Relaxed crystal structures

LaNb7O12 (P21/c), relaxed in r2SCAN+rVV10:
{"group": "P2_1/c", "cell": {"a": 10.769, "b": 9.184, "c": 10.315, "beta": 104.32}, "sites": [["La", "4e", 0.3324, 0.0159, 0.0523], ["Nb", "4e", -0.0001, 0.1141, 0.8395], ["Nb", "4e", 0.149, 0.6277, 0.9612], ["Nb", "4e", 0.155, 0.126, 0.6176], ["Nb", "4e", 0.2801, 0.1165, 0.4075], ["Nb", "4e", 0.2826, 0.6235, 0.2326], ["Nb", "4e", 0.4122, 0.6344, 0.0316], ["Nb", "4e", 0.4192, 0.1195, 0.6849], ["O", "2a", 0, 0, 0], ["O", "2c", 0, 0, 0.5], ["O", "4e", 0.004, 0.2342, 0.684], ["O", "4e", 0.1374, 0.7398, 0.6209], ["O", "4e", 0.139, 0.5048, 0.7838], ["O", "4e", 0.1503, 0.0081, 0.7935], ["O", "4e", 0.1511, 0.2349, 0.9543], ["O", "4e", 0.281, 0.7284, 0.4208], ["O", "4e", 0.2912, 0.2302, 0.2206], ["O", "4e", 0.4138, 0.7295, 0.6871], ["O", "4e", 0.4241, 0.248, 0.0188], ["O", "4e", 0.4293, 0.502, 0.3564], ["O", "4e", 0.4306, 0.5007, 0.8612]]}

RbLaNb2O7 (Imma), relaxed in r2SCAN+rVV10:
{"group": "Imma", "cell": {"a": 5.464, "b": 22.002, "c": 5.508}, "sites": [["Rb", "4a", 0, 0, 0], ["La", "4e", 0, 0.25, 0.0129], ["Nb", "8h", 0, 0.1461, 0.5049], ["O", "4e", 0, 0.25, 0.4404], ["O", "8g", 0.25, 0.1553, 0.25], ["O", "8g", 0.25, 0.6745, 0.25], ["O", "8h", 0, 0.0667, 0.551]]}

KLaNb2O7 (Amm2), relaxed in r2SCAN+rVV10:
{"group": "Amm2", "cell": {"a": 3.876, "b": 3.885, "c": 21.875}, "sites": [["K", "2a", 0, 0, 0], ["La", "2a", 0, 0, 0.2319], ["Nb", "2b", 0.5, 0, 0.6274], ["Nb", "2b", 0.5, 0, 0.8358], ["O", "2a", 0, 0, 0.6456], ["O", "2a", 0, 0, 0.8148], ["O", "2b", 0.5, 0, 0.1454], ["O", "2b", 0.5, 0, 0.3145], ["O", "2b", 0.5, 0, 0.5458], ["O", "2b", 0.5, 0, 0.7299], ["O", "2b", 0.5, 0, 0.9162]]}

LaNbO4 (C2/c), relaxed in r2SCAN+rVV10:
{"group": "C2/c", "cell": {"a": 7.324, "b": 11.474, "c": 5.193, "beta": 130.76}, "sites": [["La", "4e", 0, 0.1298, 0.25], ["Nb", "4e", 0, 0.6034, 0.25], ["O", "8f", 0.1497, 0.2949, 0.6618], ["O", "8f", 0.2357, 0.4675, 0.1864]]}

CsLaNb2O7 (P4/mmm), relaxed in r2SCAN+rVV10:
{"group": "P4/mmm", "cell": {"a": 3.891, "c": 11.245}, "sites": [["Cs", "1a", 0, 0, 0], ["La", "1b", 0, 0, 0.5], ["Nb", "2h", 0.5, 0.5, 0.2984], ["O", "1d", 0.5, 0.5, 0.5], ["O", "2h", 0.5, 0.5, 0.1408], ["O", "4i", 0, 0.5, 0.3361]]}

LaNb3O9 (C2/m), relaxed in r2SCAN+rVV10:
{"group": "C2/m", "cell": {"a": 16.657, "b": 5.525, "c": 9.731, "beta": 125.32}, "sites": [["La", "4i", 0.1693, 0, 0.0001], ["Nb", "4i", 0.0882, 0, 0.2492], ["Nb", "4i", 0.2418, 0, 0.7299], ["Nb", "4i", 0.4283, 0, 0.26], ["O", "2a", 0, 0, 0], ["O", "2d", 0, 0.5, 0.5], ["O", "4i", 0.1661, 0, 0.4947], ["O", "4i", 0.3241, 0, 0.0035], ["O", "8j", 0.0093, 0.2386, 0.7683], ["O", "8j", 0.1642, 0.2432, 0.2295], ["O", "8j", 0.1732, 0.249, 0.7684]]}

NaLaNb4O12 (I4/mmm), relaxed in r2SCAN+rVV10:
{"group": "I4/mmm", "cell": {"a": 5.534, "c": 15.862}, "sites": [["Na", "2a", 0, 0, 0], ["La", "2b", 0, 0, 0.5], ["Nb", "8g", 0, 0.5, 0.1295], ["O", "4c", 0, 0.5, 0], ["O", "4d", 0, 0.5, 0.25], ["O", "16m", 0.2445, 0.2445, 0.3851]]}

La4Nb3VO16 (P-4), relaxed in r2SCAN+rVV10:
{"group": "P-4", "cell": {"a": 5.349, "c": 11.625}, "sites": [["La", "1a", 0, 0, 0], ["La", "1d", 0.5, 0.5, 0.5], ["La", "2g", 0, 0.5, 0.2481], ["Nb", "1b", 0, 0, 0.5], ["Nb", "2g", 0, 0.5, 0.7484], ["V", "1c", 0.5, 0.5, 0], ["O", "4h", 0.1475, 0.2456, 0.8335], ["O", "4h", 0.1631, 0.7574, 0.4129], ["O", "4h", 0.2493, 0.6617, 0.6642], ["O", "4h", 0.2724, 0.3535, 0.0811]]}

La8Nb7VO32 (P2), relaxed in r2SCAN+rVV10:
{"group": "P2", "cell": {"a": 11.02, "b": 11.544, "c": 5.208, "beta": 86.7}, "sites": [["La", "1a", 0, 0.1234, 0], ["La", "1c", 0.5, 0.129, 0], ["La", "1b", 0, 0.8695, 0.5], ["La", "1d", 0.5, 0.8673, 0.5], ["La", "2e", 0.2471, 0.6263, 0.4912], ["La", "2e", 0.2472, 0.37, -0.0108], ["V", "1a", 0, 0.6184, 0], ["Nb", "1c", 0.5, 0.6012, 0], ["Nb", "1b", 0, 0.3812, 0.5], ["Nb", "1d", 0.5, 0.3967, 0.5], ["Nb", "2e", 0.2515, 0.1038, 0.4953], ["Nb", "2e", 0.251, 0.8911, -0.0012], ["O", "2e", 0.0716, 0.2896, 0.2427], ["O", "2e", 0.5764, 0.2949, 0.2672], ["O", "2e", 0.0705, 0.7021, 0.7636], ["O", "2e", 0.5762, 0.7026, 0.7659], ["O", "2e", 0.3233, 0.7913, 0.7572], ["O", "2e", 0.8246, 0.7933, 0.7603], ["O", "2e", 0.3239, 0.204, 0.2545], ["O", "2e", 0.8259, 0.202, 0.2679], ["O", "2e", 0.133, 0.4548, 0.6391], ["O", "2e", 0.6175, 0.4671, 0.7097], ["O", "2e", 0.1092, 0.5383, 0.1481], ["O", "2e", 0.6187, 0.5314, 0.2074], ["O", "2e", 0.3702, 0.9654, 0.1929], ["O", "2e", 0.8691, 0.9633, 0.1945], ["O", "2e", 0.37, 0.0307, 0.6931], ["O", "2e", 0.8683, 0.0291, 0.6948]]}
